Relaxed surfaces of TiAl2Ge (I-4m2)

Miller indices refer to the conventional cell with roughly a = 3.8 Å, c = 8.4 Å. A slab's termination, or an adsorbate's site, needn't be the most stable one. Unless it was free, the lattice is the bulk crystal's, which may come from another functional.

A (112) slab (14 Al, 7 Ge and 7 Ti atoms), relaxed in LDA:
28
Lattice="4.9506 0 0 0 5.3199 0 0 0 28.1603" pbc="T T F"
Al 1.336 5.295 7.075
Al 3.86 4.006 7.242
Ge 3.894 1.4 7.28
Ti 1.339 2.667 7.459
Al 2.418 1.309 9.532
Al 4.799 2.657 9.563
Ge 2.423 3.998 9.561
Ti 4.919 5.316 9.591
Ge 1.029 1.328 11.823
Al 1.026 3.976 11.816
Al 3.482 5.314 11.812
Ti 3.501 2.654 11.861
Al 4.568 1.317 14.08
Al 2.092 2.651 14.08
Ge 4.568 3.982 14.08
Ti 2.092 5.312 14.08
Ge 3.155 1.328 16.337
Ti 0.683 2.654 16.3
Al 3.159 3.976 16.345
Al 0.702 5.314 16.349
Al 1.767 1.309 18.629
Al 4.336 2.657 18.597
Ge 1.762 3.998 18.599
Ti 4.216 5.316 18.569
Ti 2.845 2.667 20.701
Ge 0.291 1.4 20.881
Al 0.325 4.006 20.918
Al 2.849 5.295 21.085

A (110) slab (24 Al, 12 Ge and 12 Ti atoms), relaxed in LDA:
48
Lattice="5.3199 0 0 0 8.3507 0 0 0 30.6597" pbc="T T F"
Al 1.33 6.263 7.49
Ge 3.99 6.263 7.522
Al 2.618 0.052 8.527
Al 0.042 4.123 8.527
Ti 2.691 4.288 8.786
Ti 5.289 8.238 8.786
Ge 3.99 2.088 9.719
Al 1.33 2.088 9.781
Ge 1.33 6.263 10.095
Al 3.99 6.263 10.081
Al 5.312 0.047 11.365
Al 2.668 4.128 11.365
Ti 0.008 4.178 11.363
Ti 2.652 8.348 11.363
Ge 1.33 2.088 12.605
Al 3.99 2.088 12.598
Al 1.33 6.263 12.694
Ge 3.99 6.263 12.706
Al 2.651 0.008 13.996
Al 0.009 4.167 13.996
Ti 2.669 4.177 14.02
Ti 5.311 8.349 14.02
Al 1.33 2.088 15.305
Ge 3.99 2.088 15.296
Ge 1.33 6.263 15.364
Al 3.99 6.263 15.354
Ti 2.651 0.002 16.64
Ti 0.009 4.174 16.64
Al 2.669 4.183 16.663
Al 5.311 8.343 16.663
Ge 1.33 2.088 17.953
Al 3.99 2.088 17.966
Al 1.33 6.263 18.062
Ge 3.99 6.263 18.055
Ti 5.311 0.002 19.297
Al 0.008 4.222 19.295
Ti 2.668 4.173 19.297
Al 2.652 8.304 19.295
Al 1.33 2.088 20.578
Ge 3.99 2.088 20.565
Ge 1.33 6.263 20.941
Al 3.99 6.263 20.879
Ti 2.629 0.113 21.874
Ti 0.031 4.063 21.874
Al 2.702 4.227 22.133
Al 5.278 8.299 22.133
Ge 1.33 2.088 23.138
Al 3.99 2.088 23.17

A (001) slab (8 Al, 4 Ge and 4 Ti atoms), relaxed in LDA with the first 8 atoms held:
16
Lattice="3.7617 0 0 0 3.7617 0 0 0 29.3137" pbc="T T F"
Al 0 0 11.525
Ti 1.881 1.881 11.525
Al 1.881 0 13.613
Ge 0 1.881 13.613
Ti 0 0 15.701
Al 1.881 1.881 15.701
Ge 1.881 0 17.788
Al 0 1.881 17.788
Al 1.881 1.881 6.962
Ti 0 0 7.429
Ge 1.881 0 9.376
Al 0 1.881 9.386
Ti 1.881 1.881 19.851
Al 0 0 20.005
Al 1.881 0 21.978
Ge 0 1.881 22.098

A (111) slab (36 Al, 18 Ge and 18 Ti atoms), relaxed in LDA:
72
Lattice="5.3199 0 0 0 17.5282 0 0 0 26.1052" pbc="T T F"
Al 5.28 3.773 7.217
Ti 2.618 3.822 7.537
Al 1.304 1.512 7.974
Ge 3.895 1.544 7.991
Ge 1.335 10.137 8.064
Al 3.996 10.174 8.079
Al 0.039 16.626 8.388
Al 2.726 7.804 8.454
Ti 2.667 16.71 8.743
Ti 0.046 7.909 8.767
Al 4.024 5.519 9.101
Ge 1.336 5.558 9.064
Al 1.351 14.358 9.106
Ge 3.947 14.389 9.122
Al 5.306 12.056 9.47
Ti 2.641 11.858 9.807
Al 2.651 3.076 9.961
Ti 5.311 3.112 9.965
Ge 1.304 0.745 10.536
Al 4 0.742 10.519
Al 1.327 9.505 10.53
Ge 3.992 9.475 10.558
Al 2.666 15.828 11.143
Ti 0.005 15.918 11.145
Al 0.007 7.054 11.204
Ti 2.665 7.124 11.205
Ge 1.314 13.516 11.724
Al 4.005 13.505 11.688
Al 1.343 4.744 11.782
Ge 3.989 4.745 11.79
Ti 0.003 11.152 12.331
Al 2.663 11.143 12.365
Al 0.003 2.361 12.462
Ti 2.666 2.361 12.465
Ge 1.34 8.735 13.053
Al 4.001 8.735 13.053
Al 1.347 17.499 13.053
Ge 3.987 17.499 13.053
Al 0.003 15.109 13.643
Ti 2.666 15.109 13.64
Al 2.663 6.327 13.74
Ti 0.003 6.318 13.774
Al 1.343 12.726 14.323
Ge 3.989 12.725 14.315
Ge 1.314 3.954 14.382
Al 4.005 3.965 14.417
Ti 2.665 10.346 14.901
Al 0.007 10.416 14.901
Ti 0.005 1.552 14.961
Al 2.666 1.642 14.962
Ge 3.992 7.995 15.548
Al 1.327 7.965 15.576
Ge 1.304 16.725 15.569
Al 4 16.728 15.587
Al 2.651 14.394 16.144
Ti 5.311 14.358 16.14
Ti 2.641 5.612 16.299
Al 5.306 5.414 16.635
Al 1.351 3.112 16.999
Ge 3.947 3.081 16.983
Ge 1.336 11.912 17.041
Al 4.024 11.951 17.004
Ti 0.046 9.561 17.338
Ti 2.667 0.76 17.362
Al 0.039 0.844 17.717
Al 2.726 9.666 17.651
Ge 1.335 7.333 18.041
Al 3.996 7.296 18.026
Ge 3.895 15.926 18.114
Al 1.304 15.958 18.131
Ti 2.618 13.648 18.568
Al 5.28 13.697 18.888
